Relaxed point defects in Zr3AlC (Cmcm)

Each is one defect in a periodic cell, named by the atoms that it adds and removes. Nearby atoms may have rearranged, and its site needn't be the most stable one. Unless it was free, the lattice is the bulk crystal's, which may come from another functional.

Ta in place of one C atom (Al12C11TaZr36), relaxed in r2SCAN:
60
Lattice="-10.2271 0 0 5.1135 5.8357 9.1504 0 23.343 18.3009" pbc="T T T"
C -6.737 0 0
C -3.49 0 0
Ta 0 0 0
Al -5.114 2.869 2.278
Zr -6.829 4.348 4.16
Zr -3.399 4.348 4.16
Zr 0 4.335 4.193
Zr -5.114 5.167 6.607
Zr -1.732 5.319 6.842
Zr 1.732 5.319 6.842
Al -5.114 8.723 6.904
Zr 0 7.336 8.732
Zr -3.158 7.482 8.763
Zr 3.158 7.482 8.763
C -6.807 11.671 9.15
C -3.42 11.671 9.15
C 0 11.671 9.15
Zr -5.114 10.162 9.541
Zr -1.711 10.183 9.536
Zr 1.711 10.183 9.536
Zr -6.801 12.215 11.428
Zr -3.426 12.215 11.428
Zr 0 12.181 11.41
Al -3.377 8.781 11.453
Al 3.377 8.781 11.453
Al -8.576 14.535 11.503
Al -1.651 14.535 11.503
Zr -6.819 16.017 13.335
Zr -3.408 16.017 13.335
Zr 0 16.03 13.361
C 0 11.703 13.629
C -3.413 11.677 13.71
C 3.413 11.677 13.71
C -8.527 17.501 13.741
C -1.7 17.501 13.741
C -5.114 17.476 13.822
Zr -5.114 13.149 14.091
Zr -1.706 13.162 14.116
Zr 1.706 13.162 14.116
Al -3.463 14.644 15.948
Al 3.463 14.644 15.948
Zr -5.114 16.997 16.041
Zr -1.688 16.964 16.024
Zr 1.688 16.964 16.024
Al -8.49 20.398 15.998
Al -1.737 20.398 15.998
Zr -6.825 18.996 17.915
Zr -3.402 18.996 17.915
Zr 0 19.017 17.91
Zr -8.272 21.697 18.688
Zr -1.956 21.697 18.688
Zr -5.114 21.842 18.719
Al 0 20.456 20.548
Zr -6.845 23.859 20.609
Zr -3.382 23.859 20.609
Zr 0 24.011 20.844
Zr -5.114 24.844 23.258
Zr -1.715 24.83 23.291
Zr 1.715 24.83 23.291
Al 0 26.309 25.173
